Relaxed structures from a DFT study of interstitial F in amorphous Ga-Zn oxide (Ga:Zn = 2:1)

They can include metastable forms and reference structures, such as a clean host or a free molecule. Learned potentials proposed many of the starting structures, and made any amorphous part.

A periodic cell (FGa48O96Zn24, charge -1), relaxed in r2SCAN:
169
Lattice="12.835 0 0 0 12.835 0 0 0 12.835" pbc="T T T"
Ga 4.934 2.147 0.055
Ga 9.152 8 0.053
O 1.071 12.753 0.064
Ga 10.859 3.151 0.282
O 1.394 9.946 0.251
O 9.187 3.68 0.394
O 3.954 8.498 0.403
O 8.981 0.301 0.622
O 6.674 2.468 0.553
O 11.517 12.07 0.553
Ga 1.879 1.417 0.707
O 9.371 9.817 0.657
O 10.88 7.207 0.837
Ga 3.251 10.101 0.849
O 5.707 5.911 0.97
O 0.772 6.914 1.046
Ga 0.24 11.169 1.125
O 3.622 1.543 1.19
F 2.388 4.06 1.303
Ga 4.174 6.962 1.379
Ga 7.562 1.126 1.539
O 8.564 7.021 1.558
O 6.256 12.712 1.639
O 12.031 9.736 1.887
Zn 10.598 0.37 1.985
O 11.084 2.432 2.001
Ga 6.918 6.606 2.109
Zn 1.547 5.559 2.24
Ga 0.099 8.174 2.236
Ga 10.245 9.997 2.291
O 1.049 1.66 2.426
O 12.693 4.727 2.595
Ga 10.141 6.916 2.604
O 5.608 7.863 2.587
O 3.611 10.63 2.594
O 5.023 3.757 2.822
O 0.997 11.598 2.796
O 8.175 2.14 2.927
Ga 12.649 2.956 2.905
O 3.225 6.308 2.912
Zn 3.694 2.313 2.998
O 9.845 11.64 2.967
Zn 5.02 12.047 2.97
Zn 9.61 3.416 3.109
Zn 6.802 3.478 3.347
O 1.57 8.636 3.278
O 11.847 7.291 3.43
O 9.595 8.662 3.401
O 7.306 5.424 3.489
O 10.185 5.275 3.582
Ga 0.552 0.305 3.678
Ga 2.123 10.35 3.677
O 11.573 0.573 3.922
O 4.475 0.809 3.903
Ga 4.134 4.94 3.868
Ga 5.688 9.009 3.983
O 6.138 10.789 4.054
O 2.781 3.665 4.157
Ga 12.073 5.651 4.255
Zn 2.066 7.31 4.563
Ga 10.176 12.009 4.748
O 12.662 3.067 4.772
O 1.004 5.678 4.874
O 7.092 8.052 4.91
Ga 8.734 8.932 5.012
Ga 6.815 6.176 5.085
O 6.673 2.808 5.219
O 9.675 3.082 5.175
O 5.005 5.865 5.232
O 4.309 8.985 5.188
O 1.34 0.514 5.292
Ga 5.432 1.414 5.324
Ga 1.402 3.894 5.311
O 8.677 10.765 5.358
O 2.132 10.574 5.453
Zn 11.253 1.881 5.57
Zn 9.684 4.976 5.581
Ga 6.958 11.358 5.618
O 9.494 0.577 5.835
O 11.485 11.237 5.752
Ga 8.231 2.024 5.859
O 6.812 0.331 5.992
O 11.375 5.741 6.072
Ga 2.868 0.673 6.307
O 8.001 5.54 6.333
Ga 3.935 10.486 6.261
O 4.23 12.298 6.32
O 4.056 2.111 6.376
O 2.526 7.206 6.432
Zn 4.433 7.44 6.365
O 9.573 8.377 6.507
O 12.62 8.513 6.637
Zn 0.138 12.302 6.555
Zn 11.046 9.664 6.759
Zn 1.435 9.341 6.951
O 5.97 10.576 7.049
O 1.839 3.944 7.092
O 11.857 0.971 7.258
Ga 12.049 6.928 7.325
Ga 2.069 5.754 7.483
Zn 9.941 12.79 7.62
O 8.114 2.837 7.679
O 3.054 10.057 7.846
O 1.934 0.497 7.922
Ga 7.507 4.619 7.901
Zn 9.036 7.272 7.931
O 5.567 7.504 7.876
Zn 5.716 12.445 7.853
Zn 4.727 2.989 7.962
O 0.497 11.027 8.045
O 5.701 4.602 8.236
O 0.56 6.26 8.437
Zn 1.811 2.471 8.536
Zn 5.977 9.274 8.519
O 10.411 10.957 8.478
O 10.869 7.499 8.631
O 7.969 12.522 8.574
O 5.937 1.434 8.739
Ga 2.306 11.603 8.681
O 8.216 5.947 8.975
O 3.111 5.959 8.984
Ga 4.944 6.147 8.96
Ga 11.811 1.391 9.052
Ga 7.829 1.548 9.052
O 9.996 1.27 9.195
O 4.154 12.222 9.29
O 3.487 2.516 9.422
Ga 12.06 11.036 9.377
O 0.105 2.737 9.532
Ga 8.783 11.129 9.502
O 7.734 9.633 9.557
Ga 4.5 1.102 9.948
Ga 1.409 6.494 10.129
O 12.296 12.711 10.185
Ga 11.271 7.911 10.347
O 5.133 9.387 10.409
O 1.994 10.989 10.416
O 12.25 9.587 10.542
O 5.343 6.586 10.68
O 2.161 8.091 10.673
Zn 3.961 10.91 10.749
O 8.069 2.027 10.838
Zn 7.879 6.516 10.792
O 1.526 4.857 10.976
O 12.577 6.883 11.113
O 9.57 11.779 11.061
Zn 9.64 0.931 11.155
Ga 0.285 3.486 11.196
O 9.716 7.567 11.184
Ga 6.805 9.422 11.217
Ga 1.207 9.552 11.225
Zn 3.983 7.861 11.358
O 7.115 4.845 11.513
O 5.129 0.852 11.618
O 11.369 1.819 11.894
Ga 12.315 0.211 12.014
O 4.461 3.677 11.995
Ga 7.796 3.31 12.136
Ga 5.395 5.334 12.076
O 7.384 7.959 12.105
O 7.108 10.996 12.123
O 1.594 2.648 12.211
Ga 2.746 4.33 12.281
O 12.024 4.417 12.433
O 3.497 6.022 12.603
O 3.989 11.312 12.601
Ga 8.813 11.411 12.711
Zn 5.673 12.138 12.742
Ga 12.226 6.274 12.822

A periodic cell (FGa48O96Zn24, charge -1), relaxed in HSE06:
169
Lattice="12.835 0 0 0 12.835 0 0 0 12.835" pbc="T T T"
Ga 4.933 2.148 0.048
Ga 9.154 8.007 0.054
O 1.072 12.766 0.065
O 1.394 9.96 0.24
Ga 10.863 3.149 0.273
O 9.196 3.682 0.357
O 3.941 8.493 0.418
O 6.676 2.456 0.531
O 8.971 0.286 0.649
O 11.53 12.075 0.553
Ga 1.878 1.425 0.708
O 9.376 9.822 0.657
O 10.868 7.19 0.835
Ga 3.248 10.102 0.844
O 5.713 5.925 0.968
O 0.753 6.911 1.051
Ga 0.238 11.168 1.123
O 3.618 1.561 1.185
F 2.375 4.066 1.305
Ga 4.177 6.959 1.387
Ga 7.556 1.129 1.538
O 8.56 7.046 1.564
O 6.244 12.726 1.639
O 12.028 9.73 1.872
Zn 10.595 0.362 1.985
O 11.085 2.441 1.994
Ga 6.92 6.614 2.109
Zn 1.538 5.562 2.242
Ga 0.092 8.174 2.235
Ga 10.248 9.994 2.291
O 1.041 1.658 2.421
O 12.684 4.72 2.599
Ga 10.137 6.917 2.601
O 5.612 7.864 2.594
O 3.588 10.645 2.582
O 5.025 3.766 2.827
O 0.977 11.596 2.798
O 8.171 2.161 2.905
Ga 12.646 2.953 2.904
O 3.228 6.306 2.913
Zn 3.71 2.317 2.999
O 9.862 11.63 2.979
Zn 5.02 12.045 2.974
Zn 9.622 3.411 3.111
O 1.558 8.636 3.276
Zn 6.802 3.487 3.354
O 11.839 7.293 3.422
O 9.603 8.664 3.405
O 7.312 5.432 3.483
O 10.184 5.283 3.584
Ga 0.547 0.307 3.675
Ga 2.108 10.349 3.663
O 11.574 0.58 3.921
O 4.481 0.811 3.907
Ga 4.135 4.943 3.87
Ga 5.696 9.001 3.992
O 6.132 10.78 4.058
O 2.798 3.667 4.175
Ga 12.068 5.66 4.245
Zn 2.07 7.308 4.558
O 12.682 3.053 4.767
O 1 5.676 4.84
Ga 10.162 12.009 4.756
O 7.103 8.048 4.907
Ga 8.739 8.934 5.011
Ga 6.828 6.175 5.079
O 6.684 2.784 5.213
O 9.682 3.082 5.179
O 5.024 5.863 5.222
O 4.326 8.977 5.199
O 1.345 0.487 5.283
Ga 5.437 1.404 5.327
Ga 1.402 3.907 5.302
O 2.136 10.548 5.437
O 8.662 10.763 5.35
Zn 11.261 1.881 5.568
Zn 9.696 4.975 5.582
Ga 6.946 11.347 5.623
O 9.482 0.579 5.835
O 11.468 11.248 5.762
Ga 8.242 2.032 5.866
O 6.795 0.312 6.005
O 11.387 5.747 6.069
Ga 2.868 0.664 6.298
O 8.003 5.529 6.328
Ga 3.923 10.472 6.257
O 4.215 12.28 6.307
O 4.066 2.089 6.385
O 2.536 7.17 6.419
Zn 4.438 7.424 6.365
O 9.566 8.387 6.51
Zn 0.124 12.315 6.559
O 12.612 8.515 6.656
Zn 11.041 9.668 6.764
Zn 1.411 9.374 6.948
O 1.834 3.951 7.082
O 5.966 10.576 7.056
O 11.856 0.984 7.265
Ga 12.056 6.924 7.33
Ga 2.075 5.749 7.491
Zn 9.939 12.808 7.631
O 8.103 2.837 7.681
O 3.04 10.068 7.84
Zn 5.682 12.448 7.832
O 1.937 0.499 7.911
Ga 7.506 4.624 7.899
Zn 9.049 7.273 7.937
O 5.558 7.499 7.888
Zn 4.736 2.982 7.97
O 0.49 11.042 8.047
O 5.704 4.604 8.237
O 0.568 6.263 8.438
Zn 1.816 2.472 8.528
Zn 5.978 9.27 8.524
O 10.415 10.964 8.494
O 10.877 7.483 8.637
O 8 12.537 8.579
O 5.933 1.42 8.745
Ga 2.302 11.611 8.676
Ga 7.817 1.547 9.05
O 8.222 5.941 8.97
O 3.112 5.957 8.985
Ga 4.943 6.142 8.969
Ga 11.82 1.399 9.058
O 10.013 1.299 9.193
O 4.142 12.226 9.287
O 3.49 2.508 9.419
Ga 12.062 11.041 9.383
O 0.114 2.736 9.543
Ga 8.789 11.139 9.508
O 7.734 9.653 9.564
Ga 4.495 1.096 9.949
Ga 1.413 6.495 10.13
O 12.291 12.713 10.191
Ga 11.277 7.907 10.347
O 5.14 9.383 10.415
O 1.988 10.983 10.403
O 12.255 9.582 10.533
O 5.325 6.572 10.688
O 2.157 8.088 10.682
Zn 3.955 10.901 10.735
O 8.066 2.027 10.826
Zn 7.911 6.497 10.801
O 1.536 4.866 10.985
Zn 9.647 0.939 11.132
O 12.578 6.881 11.115
O 9.556 11.791 11.07
Ga 0.298 3.5 11.196
O 9.73 7.566 11.192
Ga 6.809 9.425 11.217
Ga 1.206 9.551 11.22
Zn 3.981 7.855 11.374
O 7.113 4.843 11.517
O 5.112 0.85 11.619
O 11.365 1.81 11.901
Ga 12.322 0.216 12.017
O 4.461 3.683 12.005
Ga 7.797 3.306 12.124
Ga 5.398 5.334 12.084
O 7.401 7.962 12.088
O 7.108 10.987 12.137
O 1.592 2.66 12.218
Ga 2.751 4.336 12.29
O 12.024 4.416 12.424
O 3.501 6.018 12.623
O 4.001 11.288 12.588
Ga 8.808 11.413 12.716
Zn 5.672 12.136 12.744
Ga 12.218 6.272 12.819
